Relaxed crystal structures

Fe(O2)F6 (P-1), relaxed in r2SCAN+rVV10:
{"group": "P-1", "cell": {"a": 4.885, "b": 4.937, "c": 4.811, "alpha": 73.78, "beta": 97.91, "gamma": 77.88}, "sites": [["Fe", "1a", 0, 0, 0], ["O", "2i", 0.4849, 0.4162, 0.4431], ["F", "2i", 0.08, 0.2017, 0.6785], ["F", "2i", 0.305, 0.0361, 0.2113], ["F", "2i", 0.2088, 0.6758, 0.972]]}

FeOF (Pmn21), relaxed in r2SCAN+U+rVV10:
{"group": "Pmn2_1", "cell": {"a": 3.041, "b": 4.618, "c": 4.679}, "sites": [["Fe", "2a", 0, 0.2916, 0], ["O", "2a", 0, 0.5524, 0.3064], ["F", "2a", 0, 0.9514, 0.7011]]}

TcOF2 (Cc), relaxed in r2SCAN+rVV10:
{"group": "Cc", "cell": {"a": 9.646, "b": 4.945, "c": 5.397, "beta": 129.83}, "sites": [["Tc", "4a", 0.007, 0.272, 0.013], ["O", "4a", 0.0581, 0.4401, 0.3661], ["F", "4a", 0.749, 0.4012, 0.7469], ["F", "4a", 0.4266, 0.4334, 0.1084]]}

FeOF (Pna21), relaxed in r2SCAN+rVV10:
{"group": "Pna2_1", "cell": {"a": 5.072, "b": 5.493, "c": 4.516}, "sites": [["Fe", "4a", 0.2113, -0.0912, 0], ["O", "4a", 0.1055, 0.1301, 0.2927], ["F", "4a", 0.4302, 0.1337, 0.7633]]}

FeOF (Pca21), relaxed in r2SCAN+rVV10:
{"group": "Pca2_1", "cell": {"a": 5.599, "b": 4.589, "c": 4.97}, "sites": [["Fe", "4a", 0.9111, 0.7909, 0.25], ["O", "4a", 0.1339, 0.0244, 0.4122], ["F", "4a", 0.1267, 0.488, 0.0761]]}

CrOF2 (Cc), relaxed in r2SCAN+rVV10:
{"group": "Cc", "cell": {"a": 9.128, "b": 4.709, "c": 5.074, "beta": 129.28}, "sites": [["Cr", "4a", 0.007, 0.2784, 0.02], ["O", "4a", 0.0734, 0.4334, 0.3945], ["F", "4a", 0.7516, 0.3953, 0.7581], ["F", "4a", 0.4338, 0.4346, 0.1231]]}

CrOF2 (Cc), relaxed in r2SCAN+U+rVV10:
{"group": "Cc", "cell": {"a": 9.15, "b": 4.72, "c": 5.083, "beta": 129.34}, "sites": [["Cr", "4a", 0.007, 0.2764, 0.02], ["O", "4a", 0.0751, 0.4311, 0.3974], ["F", "4a", 0.7521, 0.3953, 0.7581], ["F", "4a", 0.434, 0.4327, 0.121]]}

CoOF (Pca21), relaxed in r2SCAN+rVV10:
{"group": "Pca2_1", "cell": {"a": 5.471, "b": 4.481, "c": 4.957}, "sites": [["Co", "4a", 0.9144, 0.7873, 0.25], ["O", "4a", 0.1273, 0.0222, 0.3992], ["F", "4a", 0.1409, 0.4888, 0.0704]]}

FeOF (Amm2), relaxed in r2SCAN+rVV10:
{"group": "Amm2", "cell": {"a": 3.901, "b": 3.324, "c": 5.575}, "sites": [["Fe", "2a", 0, 0, 0], ["O", "2a", 0, 0, 0.3302], ["F", "2b", 0.5, 0, 0.983]]}

FeOF (P31m), relaxed in r2SCAN+rVV10:
{"group": "P31m", "cell": {"a": 5.005, "c": 4.403}, "sites": [["Fe", "1a", 0, 0, 0], ["Fe", "2b", "1/3", "2/3", 0.4047], ["O", "3c", 0.3286, 0, 0.2044], ["F", "3c", 0.6632, 0, 0.6927]]}
